Relaxed structures: P-3m1 SnS2(0001) on P-1 In4Sn3O12(01-1)

7 cells of SnS2(0001) on 1 of In4Sn3O12(01-1), with [1-100] along [100]; the film is strained by −1.3% and −2.7% in the plane and +2.0% along its normal. The learned potential PET-MAD placed the film on the substrate, for up to three pairs of terminations. DFT then relaxed up to 6 Å on each side of the interface, with the rest of the substrate held and the rest of the film rigid, and the same atoms of each slab alone.

The interface (32 In, 96 O, 56 S and 52 Sn atoms), relaxed in r2SCAN+rVV10:
236
Lattice="6.1776 0 0 -3.0839 12.6525 0 0 0 60.48" pbc="T T F"
O -0.537 9.841 7.214
O 2.554 8.165 7.411
O -0.319 6.119 7.455
O 2.652 11.388 7.633
O -0.229 3.133 7.68
O 2.622 4.428 7.719
In -1.493 8.031 8.002
O 1.015 0.753 8.091
Sn 1.66 2.678 8.248
Sn 4.676 4.647 8.219
Sn -1.579 11.306 8.237
In 5.01 0.622 8.338
In 1.66 6.465 8.269
In 1.424 9.781 8.281
O 3.591 2.14 8.689
O 0.275 11.827 8.865
O 3.774 6.385 9.056
O 0.409 8.098 9.271
O -2.11 9.632 9.298
O 4.867 4.27 10.2
O 1.381 2.698 10.259
O 1.464 5.96 10.438
O 5.053 0.69 10.499
O 1.71 10.177 10.57
O -1.807 11.826 10.738
In 3.817 2.563 10.915
In 0.399 11.731 11.031
In 3.542 5.998 11.151
Sn 3.606 9.855 11.221
Sn 0.72 7.905 11.265
Sn 0.678 1.048 11.356
In 0.519 4.419 11.445
O 2.798 7.976 11.577
O -0.611 9.429 11.776
O -0.721 6.425 11.926
O 2.695 1.104 11.974
O 2.88 4.139 12.095
O -0.46 2.64 12.191
O 0.616 11.608 13.143
O 3.421 10.103 13.239
O 0.537 0.468 13.353
O 0.836 7.831 13.411
O 0.717 4.874 13.585
O 3.47 6.267 13.816
In -0.4 9.856 13.909
Sn 2.545 0.568 14.016
Sn -0.62 6.394 14.043
Sn 2.652 4.388 14.125
In 2.726 8.268 14.214
In -0.271 2.489 14.272
In 2.477 11.666 14.378
O 1.902 2.479 14.453
O 4.562 4.045 14.735
O 4.377 0.963 14.782
O -1.372 8.28 14.862
O -1.15 11.539 15.091
O 1.443 9.921 15.188
O -0.311 6.175 16.047
O 2.283 4.557 16.145
O 2.505 7.816 16.373
O -0.16 2.481 16.453
O 2.748 12.051 16.5
O 2.314 0.964 16.782
In 4.834 4.429 16.857
In 4.488 0.954 16.963
In -1.593 7.828 17.021
Sn -1.52 11.708 17.11
Sn 1.672 2.875 17.219
Sn 1.752 9.702 17.192
In 1.532 6.239 17.326
O -2.337 9.829 17.419
O 0.415 11.222 17.65
O 0.296 8.264 17.824
O 3.679 2.975 17.882
O 3.889 5.993 17.997
O 0.517 4.488 18.092
O 4.71 0.797 19.046
O -1.745 11.945 19.141
O 1.548 2.31 19.256
O 1.847 9.673 19.314
O 1.728 6.716 19.488
O -1.697 8.109 19.719
In 0.611 11.698 19.812
Sn 3.556 2.41 19.919
Sn 0.391 8.236 19.946
Sn 3.663 6.23 20.028
In -2.441 10.109 20.117
In 0.74 4.331 20.175
In 0.394 0.856 20.281
O 2.913 4.321 20.356
O -0.605 5.887 20.638
O 5.388 2.804 20.685
O -0.361 10.122 20.765
O 2.945 0.728 20.993
O 2.454 11.763 21.091
O 3.293 6.399 22.047
O 0.7 8.017 21.95
O 3.515 9.658 22.276
O 0.666 1.24 22.403
O 0.851 4.322 22.356
O 3.325 2.806 22.685
In -0.333 6.271 22.76
In -0.679 2.796 22.866
In -0.582 9.67 22.924
Sn 2.575 0.897 23.013
Sn 2.683 4.717 23.122
Sn 2.763 11.544 23.095
In 2.543 8.081 23.229
O -1.326 11.67 23.322
O 4.51 0.411 23.553
O 1.307 10.106 23.727
O 4.69 4.817 23.785
O -1.278 7.834 23.9
O 1.528 6.33 23.995
O 2.345 1.157 25.038
O -0.495 2.652 24.954
O 2.532 4.178 25.166
O 2.87 11.506 25.204
O 2.757 8.525 25.359
O -0.645 9.954 25.563
In 4.701 0.884 25.696
Sn 4.552 4.23 25.797
Sn -1.465 8.083 25.91
Sn 1.429 10.049 25.857
In -1.395 11.941 25.966
In 1.725 6.168 26.109
In 1.414 2.723 26.246
O 3.951 6.109 26.415
O 0.421 7.726 26.56
O 0.165 4.578 26.682
O 0.682 11.981 26.679
O 0.352 1.015 26.936
O 3.831 2.593 26.907
O -1.919 8.308 27.829
O 1.727 9.836 27.842
O -1.639 11.533 28.051
O 1.867 6.083 28.269
O 1.631 3.121 28.495
In 0.703 8.149 28.794
In 0.477 11.473 28.834
Sn 0.563 0.627 28.907
Sn 3.562 2.61 28.932
In 0.237 4.653 28.869
Sn 3.724 6.608 28.854
O 4.229 4.524 29.056
In 3.631 9.907 29.106
O 2.61 0.821 29.379
O 5.44 2.102 29.45
O -0.524 6.567 29.49
O 2.457 11.806 29.648
O -0.405 9.768 29.717
O 2.668 8.092 29.876
S 0.502 0.831 32.134
S 3.544 2.67 32.088
S 0.495 4.49 32.051
S 3.562 6.281 32.128
S 0.472 8.113 32.159
S 3.573 9.924 32.188
S 0.482 11.7 32.18
Sn -0.533 2.673 33.531
Sn 2.541 0.845 33.635
Sn 2.555 4.484 33.595
Sn -0.543 6.304 33.594
Sn 2.526 8.092 33.623
Sn -0.545 9.901 33.672
Sn 2.539 11.702 33.67
S 4.619 0.916 35.089
S 1.509 2.689 35.062
S 4.638 4.456 35.051
S 1.512 6.254 35.097
S -1.595 8.069 35.12
S 1.517 9.893 35.155
S -1.574 11.723 35.158
S 2.504 0.866 38.229
S -0.584 2.673 38.229
S 2.505 4.481 38.229
S -0.583 6.288 38.229
S 2.507 8.095 38.229
S -0.581 9.903 38.229
S 2.508 11.71 38.229
Sn 4.566 0.867 39.72
Sn 1.478 2.674 39.72
Sn 4.567 4.482 39.72
Sn 1.479 6.289 39.72
Sn -1.609 8.097 39.72
Sn 1.481 9.904 39.72
Sn -1.607 11.712 39.72
S 0.451 0.866 41.211
S 3.541 2.674 41.211
S 0.453 4.481 41.211
S 3.542 6.289 41.211
S 0.454 8.096 41.211
S 3.544 9.904 41.211
S 0.455 11.711 41.211
S 2.504 0.866 44.275
S -0.584 2.673 44.275
S 2.505 4.481 44.275
S -0.583 6.288 44.275
S 2.507 8.095 44.275
S -0.581 9.903 44.275
S 2.508 11.71 44.275
Sn 4.566 0.867 45.767
Sn 1.478 2.674 45.767
Sn 4.567 4.482 45.767
Sn 1.479 6.289 45.767
Sn -1.609 8.097 45.767
Sn 1.481 9.904 45.767
Sn -1.607 11.712 45.767
S 0.451 0.866 47.257
S 3.541 2.674 47.257
S 0.453 4.481 47.257
S 3.542 6.289 47.257
S 0.454 8.096 47.257
S 3.544 9.904 47.257
S 0.455 11.711 47.257
S 2.522 0.873 50.294
S -0.566 2.68 50.294
S 2.523 4.488 50.294
S -0.565 6.295 50.294
S 2.525 8.103 50.294
S -0.563 9.91 50.294
S 2.526 11.718 50.294
Sn 4.582 0.874 51.783
Sn 1.494 2.682 51.783
Sn 4.583 4.489 51.783
Sn 1.495 6.297 51.783
Sn -1.593 8.104 51.783
Sn 1.497 9.912 51.783
Sn -1.591 11.719 51.783
S 0.467 0.874 53.274
S 3.557 2.681 53.274
S 0.469 4.489 53.274
S 3.558 6.296 53.274
S 0.47 8.104 53.274
S 3.56 9.911 53.274
S 0.471 11.719 53.274

The strained slab of P-3m1 SnS2(0001) alone (56 S and 28 Sn atoms), relaxed in r2SCAN+rVV10:
84
Lattice="6.1776 0 0 -3.0839 12.6525 0 0 0 34.56" pbc="T T F"
S 0.466 0.868 6.725
S 3.554 2.674 6.726
S 0.469 4.483 6.726
S 3.559 6.29 6.727
S 0.47 8.096 6.727
S 3.559 9.906 6.727
S 0.47 11.713 6.727
Sn 2.528 0.868 8.216
Sn -0.559 2.676 8.216
Sn 2.531 4.484 8.216
Sn -0.556 6.29 8.216
Sn 2.533 8.097 8.216
Sn -0.556 9.905 8.216
Sn 2.533 11.713 8.216
S 4.588 0.866 9.707
S 1.502 2.675 9.706
S 4.591 4.482 9.707
S 1.502 6.288 9.708
S -1.585 8.096 9.707
S 1.504 9.904 9.707
S -1.585 11.712 9.708
S 2.497 0.871 12.79
S -0.591 2.679 12.79
S 2.499 4.486 12.79
S -0.589 6.294 12.79
S 2.5 8.101 12.79
S -0.588 9.909 12.79
S 2.501 11.716 12.79
Sn 4.559 0.873 14.281
Sn 1.471 2.68 14.281
Sn 4.561 4.488 14.281
Sn 1.473 6.295 14.281
Sn -1.615 8.103 14.281
Sn 1.474 9.91 14.281
Sn -1.614 11.718 14.281
S 0.445 0.872 15.772
S 3.534 2.68 15.772
S 0.446 4.487 15.772
S 3.536 6.295 15.772
S 0.447 8.102 15.772
S 3.537 9.91 15.772
S 0.449 11.717 15.772
S 2.497 0.871 18.836
S -0.591 2.679 18.836
S 2.499 4.486 18.836
S -0.589 6.294 18.836
S 2.5 8.101 18.836
S -0.588 9.909 18.836
S 2.501 11.716 18.836
Sn 4.559 0.873 20.328
Sn 1.471 2.68 20.328
Sn 4.561 4.488 20.328
Sn 1.473 6.295 20.328
Sn -1.615 8.103 20.328
Sn 1.474 9.91 20.328
Sn -1.614 11.718 20.328
S 0.445 0.872 21.818
S 3.534 2.68 21.818
S 0.446 4.487 21.818
S 3.536 6.295 21.818
S 0.447 8.102 21.818
S 3.537 9.91 21.818
S 0.449 11.717 21.818
S 2.515 0.879 24.855
S -0.573 2.686 24.855
S 2.517 4.494 24.855
S -0.571 6.301 24.855
S 2.518 8.109 24.855
S -0.57 9.916 24.855
S 2.519 11.724 24.855
Sn 4.575 0.88 26.345
Sn 1.487 2.688 26.345
Sn 4.577 4.495 26.345
Sn 1.489 6.303 26.345
Sn -1.6 8.11 26.345
Sn 1.49 9.918 26.345
Sn -1.598 11.725 26.345
S 0.461 0.88 27.835
S 3.55 2.687 27.835
S 0.462 4.495 27.835
S 3.551 6.302 27.835
S 0.463 8.11 27.835
S 3.553 9.917 27.835
S 0.465 11.725 27.835

The interface (32 In, 96 O, 56 S and 52 Sn atoms), relaxed in r2SCAN+rVV10:
236
Lattice="6.1776 0 0 -3.0839 12.6525 0 0 0 60.48" pbc="T T F"
O 1.531 2.589 7.311
O 4.722 4.396 7.333
O 4.942 0.688 7.542
O 1.516 6.141 7.592
O 1.77 10.111 7.67
O -1.668 11.743 7.777
In 3.746 2.611 8.016
In 0.521 11.776 8.133
Sn 0.649 1.051 8.313
In 0.521 4.355 8.277
In 3.568 5.914 8.312
Sn 3.651 9.95 8.355
Sn 0.87 7.894 8.451
O 2.971 8.017 8.604
O -0.567 9.37 8.599
O -0.71 6.542 9.023
O 2.708 1.037 9.079
O -0.469 2.642 9.221
O 2.76 4.134 9.215
O 0.648 11.524 10.219
O 0.536 0.423 10.365
O 3.533 10.114 10.362
O 0.865 7.939 10.511
O 0.671 4.87 10.652
O 3.451 6.263 10.867
In -0.366 9.849 11.012
Sn 2.537 0.562 11.073
Sn -0.624 6.369 11.108
Sn 2.596 4.374 11.213
In -0.29 2.516 11.303
In 2.767 8.273 11.321
O 1.863 2.454 11.543
In 2.489 11.691 11.465
O 4.378 0.945 11.847
O 4.521 4.035 11.82
O -1.347 8.265 11.941
O -1.13 11.54 12.174
O 1.496 9.928 12.271
O -0.311 6.175 13.126
O 2.283 4.557 13.223
O -0.16 2.481 13.532
O 2.505 7.816 13.452
O 2.748 12.051 13.579
O 2.314 0.964 13.861
In 4.834 4.429 13.936
In 4.488 0.954 14.042
In -1.593 7.828 14.1
Sn -1.52 11.708 14.189
Sn 1.672 2.875 14.298
Sn 1.752 9.702 14.271
In 1.532 6.239 14.405
O -2.337 9.829 14.498
O 0.415 11.222 14.729
O 0.296 8.264 14.903
O 3.679 2.975 14.961
O 3.889 5.993 15.075
O 0.517 4.488 15.171
O 4.71 0.797 16.125
O -1.745 11.945 16.22
O 1.548 2.31 16.335
O 1.847 9.673 16.393
O 1.728 6.716 16.567
O -1.697 8.109 16.798
In 0.611 11.698 16.89
Sn 3.556 2.41 16.998
Sn 0.391 8.236 17.025
Sn 3.663 6.23 17.107
In -2.441 10.109 17.196
In 0.74 4.331 17.254
In 0.394 0.856 17.36
O 2.913 4.321 17.435
O -0.605 5.887 17.717
O 5.388 2.804 17.764
O -0.361 10.122 17.844
O 2.945 0.728 18.072
O 2.454 11.763 18.169
O 0.7 8.017 19.029
O 3.293 6.399 19.126
O 0.851 4.322 19.434
O 3.515 9.658 19.354
O 0.666 1.24 19.482
O 3.325 2.806 19.764
In -0.333 6.271 19.839
In -0.679 2.796 19.945
In -0.582 9.67 20.002
Sn 2.575 0.897 20.092
Sn 2.683 4.717 20.201
Sn 2.763 11.544 20.174
In 2.543 8.081 20.308
O -1.326 11.67 20.401
O 4.51 0.411 20.632
O 1.307 10.106 20.806
O 4.69 4.817 20.864
O -1.278 7.834 20.978
O 1.528 6.33 21.074
O -0.456 2.639 22.027
O 2.349 1.134 22.123
O 2.559 4.152 22.238
O 2.858 11.515 22.296
O 2.739 8.558 22.469
O -0.686 9.951 22.701
In 4.706 0.887 22.793
Sn 4.567 4.252 22.901
Sn 1.402 10.078 22.928
Sn -1.504 8.072 23.009
In -1.43 11.951 23.099
In 1.75 6.173 23.156
In 1.405 2.698 23.262
O 3.924 6.162 23.338
O 0.406 7.729 23.62
O 0.221 4.646 23.667
O 0.65 11.964 23.747
O 3.956 2.57 23.975
O 0.371 0.952 24.072
O 1.668 9.854 24.926
O -1.895 8.243 25.021
O 1.863 6.185 25.344
O -1.678 11.508 25.26
O 1.713 3.09 25.379
O 4.367 4.667 25.653
In 0.673 8.107 25.738
In 0.352 4.627 25.865
In 0.398 11.502 25.875
Sn 3.635 2.745 25.98
Sn 0.688 0.734 26.092
Sn 3.701 6.569 26.11
In 3.529 9.925 26.204
O 2.79 0.856 26.323
O 5.553 2.221 26.545
O 2.289 11.821 26.727
O -0.474 6.705 26.805
O -0.381 9.68 26.866
O 2.516 8.249 26.988
O 0.532 4.483 27.937
O 3.461 2.995 27.973
O 3.531 6.073 28.094
O 0.789 0.571 28.172
O -2.443 10.412 28.668
O 0.207 11.769 28.68
In -0.46 2.768 28.832
Sn -0.581 6.079 28.832
Sn 2.307 11.888 28.791
In 2.675 1.203 28.897
Sn -0.491 9.846 28.884
In 2.481 4.522 29.142
In 2.66 7.993 29.083
O -1.327 8.011 29.378
O 1.394 9.631 29.488
O 4.742 1.024 29.58
O 1.293 6.418 29.62
O 1.497 2.743 29.841
O 4.74 4.542 29.859
S -0.548 9.948 32.043
S 2.568 11.746 32.023
S 2.552 0.914 32.068
S -0.545 2.744 32.139
S 2.581 8.103 32.114
S 2.55 4.561 32.187
S -0.557 6.326 32.17
Sn 0.481 0.925 33.544
Sn 3.579 9.953 33.538
Sn 0.479 11.768 33.514
Sn 3.594 2.721 33.613
Sn 0.482 8.123 33.569
Sn 0.487 4.526 33.656
Sn 3.593 6.333 33.69
S 1.5 9.964 35.002
S -1.584 11.759 35.018
S 4.604 0.866 35.054
S 1.534 2.689 35.092
S 1.509 6.364 35.131
S -1.566 8.201 35.093
S 4.613 4.509 35.157
S 2.54 0.922 38.181
S -0.548 2.73 38.181
S 2.542 4.537 38.181
S -0.547 6.345 38.181
S 2.543 8.152 38.181
S -0.545 9.96 38.181
S 2.544 11.767 38.181
Sn 0.478 0.924 39.672
Sn 3.568 2.731 39.672
Sn 0.479 4.539 39.672
Sn 3.569 6.346 39.672
Sn 0.481 8.154 39.672
Sn 3.57 9.961 39.672
Sn 0.482 11.769 39.672
S 4.593 0.923 41.163
S 1.505 2.731 41.163
S 4.594 4.538 41.163
S 1.506 6.346 41.163
S -1.582 8.153 41.163
S 1.507 9.961 41.163
S -1.581 11.768 41.163
S 2.54 0.922 44.227
S -0.548 2.73 44.227
S 2.542 4.537 44.227
S -0.547 6.345 44.227
S 2.543 8.152 44.227
S -0.545 9.96 44.227
S 2.544 11.767 44.227
Sn 0.478 0.924 45.719
Sn 3.568 2.731 45.719
Sn 0.479 4.539 45.719
Sn 3.569 6.346 45.719
Sn 0.481 8.154 45.719
Sn 3.57 9.961 45.719
Sn 0.482 11.769 45.719
S 4.593 0.923 47.209
S 1.505 2.731 47.209
S 4.594 4.538 47.209
S 1.506 6.346 47.209
S -1.582 8.153 47.209
S 1.507 9.961 47.209
S -1.581 11.768 47.209
S 2.522 0.93 50.246
S -0.566 2.737 50.246
S 2.523 4.545 50.246
S -0.565 6.352 50.246
S 2.525 8.159 50.246
S -0.563 9.967 50.246
S 2.526 11.775 50.246
Sn 0.462 0.931 51.736
Sn 3.552 2.739 51.736
Sn 0.464 4.546 51.736
Sn 3.553 6.354 51.736
Sn 0.465 8.161 51.736
Sn 3.554 9.969 51.736
Sn 0.466 11.776 51.736
S 4.577 0.931 53.226
S 1.489 2.738 53.226
S 4.578 4.546 53.226
S 1.49 6.353 53.226
S -1.598 8.161 53.226
S 1.492 9.968 53.226
S -1.597 11.775 53.226
